Relaxed surfaces of Zr2TeGe (P63/mmc)

Miller indices refer to the conventional cell with roughly a = 3.9 Å, c = 14.0 Å. A slab's termination, or an adsorbate's site, needn't be the most stable one. Unless it was free, the lattice is the bulk crystal's, which may come from another functional.

A (0001) slab (4 Ge, 4 Te and 8 Zr atoms), relaxed in r2SCAN+rVV10:
16
Lattice="3.9599 0 0 0 6.8587 0 0 0 28.779" pbc="T T F"
Te 0 0.058 7.548
Zr 1.98 5.754 9.337
Zr 0 2.258 9.425
Ge 1.98 1.158 10.927
Ge 0 4.555 10.904
Zr 0 2.302 12.507
Zr 1.98 5.702 12.453
Te 1.98 3.447 14.399
Te 0 6.842 14.38
Zr 1.98 1.128 16.272
Zr 0 4.586 16.326
Ge 0 2.271 17.852
Ge 1.98 5.733 17.875
Zr 1.98 1.172 19.354
Zr 0 4.534 19.442
Te 1.98 3.371 21.231

A (10-14) slab (10 Ge, 10 Te and 20 Zr atoms), relaxed in r2SCAN+rVV10 with the first 14 atoms held:
40
Lattice="3.9599 0 0 0 19.443 0 0 0 28.5045" pbc="T T F"
Zr 1.98 4.378 12.093
Zr 0 19.228 12.361
Ge 1.98 1.678 12.632
Ge 0 10.593 13.442
Zr 1.98 12.486 13.713
Zr 0 7.894 13.981
Te 0 4.926 14.252
Te 0 14.648 14.252
Zr 0 1.958 14.524
Zr 1.98 16.809 14.791
Ge 0 18.702 15.062
Ge 1.98 8.174 15.872
Zr 0 10.067 16.144
Zr 1.98 5.474 16.411
Zr 0 3.753 7.78
Te 0 0.825 8.171
Ge 1.98 5.49 8.189
Te 0 9.607 9.37
Zr 0 6.675 9.676
Zr 1.98 2.134 9.845
Ge 0 3.983 10.363
Zr 0 11.981 10.96
Ge 1.98 13.684 10.962
Te 1.98 17.405 11.358
Zr 0 15.319 11.65
Zr 1.98 9.815 11.679
Te 1.98 7.107 11.835
Te 1.98 2.745 16.67
Zr 1.98 0.037 16.825
Zr 0 13.976 16.855
Te 1.98 11.89 17.146
Ge 1.98 15.611 17.542
Zr 0 17.314 17.545
Ge 0 5.869 18.142
Zr 1.98 7.718 18.66
Zr 0 3.177 18.828
Te 0 0.245 19.135
Ge 1.98 4.362 20.316
Te 0 9.027 20.333
Zr 0 6.1 20.725

A (10-14) slab (16 Ge, 16 Te and 32 Zr atoms), relaxed in r2SCAN+rVV10 with the first 16 atoms held:
64
Lattice="3.9599 0 0 0 19.443 0 0 0 35.7955" pbc="T T F"
Ge 1.98 8.174 15.872
Zr 0 10.067 16.144
Zr 1.98 5.474 16.411
Te 1.98 2.507 16.683
Te 1.98 12.228 16.683
Zr 1.98 18.982 16.954
Zr 0 14.389 17.221
Ge 1.98 16.282 17.493
Ge 0 5.754 18.303
Zr 1.98 7.647 18.574
Zr 0 3.055 18.842
Te 0 0.087 19.113
Te 0 9.809 19.113
Zr 0 16.562 19.384
Zr 1.98 11.97 19.652
Ge 0 13.863 19.923
Zr 0 3.822 7.961
Ge 1.98 5.577 8.191
Te 0 0.889 8.275
Te 0 9.581 9.343
Zr 0 6.687 9.699
Zr 1.98 2.132 9.997
Ge 0 4.013 10.561
Zr 0 12.012 10.839
Ge 1.98 13.741 10.853
Te 1.98 17.376 11.151
Zr 1.98 9.756 11.631
Zr 0 15.331 11.713
Te 1.98 6.974 11.88
Zr 1.98 4.159 12.421
Zr 0 19.03 12.464
Ge 1.98 1.493 12.681
Ge 0 10.644 13.348
Zr 1.98 12.598 13.479
Zr 0 7.88 13.947
Zr 1.98 16.927 14.289
Te 0 4.914 14.393
Te 0 14.688 14.4
Zr 0 1.919 14.57
Ge 0 18.655 15.117
Ge 1.98 3.382 20.678
Zr 1.98 0.675 21.226
Te 1.98 7.349 21.396
Te 1.98 17.122 21.402
Zr 0 5.109 21.506
Zr 1.98 14.157 21.849
Zr 0 9.438 22.317
Ge 1.98 11.393 22.447
Ge 0 1.101 23.115
Zr 1.98 3.007 23.331
Zr 0 17.877 23.375
Te 0 15.062 23.915
Zr 1.98 6.706 24.082
Zr 0 12.281 24.164
Te 0 4.66 24.644
Ge 0 8.296 24.943
Zr 1.98 10.024 24.957
Ge 1.98 18.024 25.235
Zr 0 0.462 25.799
Zr 1.98 15.349 26.097
Te 1.98 12.456 26.452
Te 1.98 1.705 27.521
Ge 0 16.46 27.605
Zr 1.98 18.215 27.835
